Relaxed structures from a DFT study of perovskite SrTiO3; (111) film clamped to the lattice of SrNbO3

They can include metastable forms, forms that only their symmetry keeps from distorting, and reference structures, such as a clean host or a free molecule. Many lattices were held, and may come from another functional. Learned potentials proposed many of the starting structures, and made any amorphous part.

A crystal, started in the perovskite structure (12 O, 4 Sr and 4 Ti atoms), relaxed in PBEsol while clamped as a (111) film:
20
Lattice="3.8895 3.8983 -0.1108 4.0093 -4.0093 0 0.1198 0.111 -7.9077" pbc="T T T"
Sr 4.078 -3.814 -7.907
Sr 4.018 0.126 -7.948
O 4.138 -1.832 -6.168
O 6.204 -0.013 -6.088
Ti 5.988 -1.882 -5.972
O 2.013 0.044 -6.03
O 4.078 1.87 -5.965
Ti 2.039 -1.837 -5.906
O 5.958 -2.005 -4.092
O 2.257 -1.952 -4.038
Sr 3.958 0.084 -4.009
Sr 4.018 -3.883 -3.939
O 4.019 2.066 -2.269
O 5.902 -0.067 -2.131
O 2.194 -0.013 -2.079
O 4.078 -2.14 -1.955
Ti 1.979 -1.882 -1.963
Ti 5.929 -1.948 -2.008
O 5.838 1.893 -0.194
O 2.137 1.946 -0.139

A crystal, started in the perovskite structure (12 O, 4 Sr and 4 Ti atoms), relaxed in r2SCAN+rVV10 while clamped as a (111) film:
20
Lattice="3.898 3.9048 -0.1143 4.0194 -4.0194 0 0.1214 0.1146 -7.9245" pbc="T T T"
Sr 4.04 0.122 -7.977
O 4.148 -1.857 -6.151
O 6.19 -0.012 -6.126
Ti 6.005 -1.887 -5.988
O 2.036 0.045 -6.011
O 4.087 1.903 -6.004
Ti 2.046 -1.84 -5.92
O 5.994 -1.978 -4.102
Sr 4.04 -3.897 -3.957
O 2.232 -1.979 -4.045
Sr 3.979 0.075 -4.025
O 4.027 2.048 -2.246
O 5.934 -0.069 -2.106
O 2.17 -0.012 -2.107
O 4.087 -2.117 -1.984
Ti 5.944 -1.955 -2.015
Ti 1.985 -1.887 -1.968
O 5.872 1.927 -0.197
O 2.11 1.926 -0.14
Sr 3.979 -3.944 -0.005

A crystal, started in the perovskite structure (12 O, 4 Sr and 4 Ti atoms), relaxed in LDA while clamped as a (111) film:
20
Lattice="3.8468 3.8486 -0.1261 3.9764 -3.9764 0 0.1296 0.1278 -7.8266" pbc="T T T"
O 4.097 -1.792 -6.113
O 6.152 0 -6.109
Ti 5.954 -1.874 -5.933
Ti 2.043 -1.825 -5.855
O 1.978 0.064 -5.882
O 4.032 1.852 -5.899
O 2.245 -1.997 -3.985
O 5.884 -1.896 -4.048
Sr 3.951 0.062 -3.988
Sr 4.015 -3.856 -3.918
O 3.967 2.057 -2.263
O 2.175 0 -2.133
Ti 5.889 -1.953 -2.005
Ti 1.977 -1.874 -1.956
O 5.824 -0.064 -2.031
O 4.032 -2.124 -1.922
O 1.908 -1.896 -0.071
Sr 3.886 -0.008 -0.068
O 2.115 1.851 -0.134
Sr 3.951 -3.914 -0.012
